Relaxed structures: P-62m Pd2Si(11-21) on P42/mnm SnO2(101)

1 cell of Pd2Si(11-21) on 2 of SnO2(101), with [2-1-1-3] along [1-1-1]; the film is strained by +2.4% and −0.1% in the plane and −1.1% along its normal. The learned potential PET-MAD placed the film on the substrate, for up to three pairs of terminations. DFT then relaxed up to 6 Å on each side of the interface, with the rest of the substrate held and the rest of the film rigid, and the same atoms of each slab alone.

The strained slab of P-62m Pd2Si(11-21) alone (30 Pd and 15 Si atoms), relaxed in r2SCAN+rVV10:
45
Lattice="4.7519 5.7317 0 -4.7519 5.7317 0 0 0 23.04" pbc="T T F"
Si 2.467 4.766 6.478
Pd 0.488 6.169 6.498
Si -2.298 6.53 6.484
Pd 0.477 10.849 6.499
Pd 0.922 2.787 6.746
Pd -1.564 4.274 6.804
Pd 3.192 7.027 6.805
Si 1.358 8.513 6.944
Pd -1.058 8.51 7.17
Si 0.334 0.929 8.382
Si 0.335 4.638 8.382
Pd 3.14 5.088 8.816
Pd -1.611 6.207 8.818
Pd 1.072 7.033 9.044
Pd 1.071 9.998 9.047
Pd -1.24 2.785 9.172
Pd 1.545 2.783 9.505
Si -0.793 8.514 9.623
Pd 0.394 0.59 10.916
Si -2.184 4.694 10.861
Pd 0.391 4.978 10.914
Si 2.568 6.604 10.86
Pd 3.177 4.313 11.416
Pd -1.58 6.99 11.417
Pd 0.851 8.511 11.457
Pd -1.126 2.781 11.928
Si 1.332 2.787 11.975
Si 0.083 6.602 13.096
Si 0.084 10.436 13.097
Pd -2.083 5.05 13.368
Pd 2.671 6.248 13.375
Pd 0.654 1.246 13.726
Pd 0.652 4.327 13.723
Pd -1.682 8.519 13.786
Pd 1.115 8.518 14.153
Si -1.203 2.788 14.376
Pd -0.083 6.32 15.548
Si 2.098 4.727 15.622
Si -2.655 6.579 15.628
Pd -0.085 10.716 15.552
Pd 0.498 2.788 16.039
Pd -2.098 4.273 16.094
Pd 2.656 7.033 16.096
Pd -1.536 8.518 16.537
Si 0.799 8.517 16.532
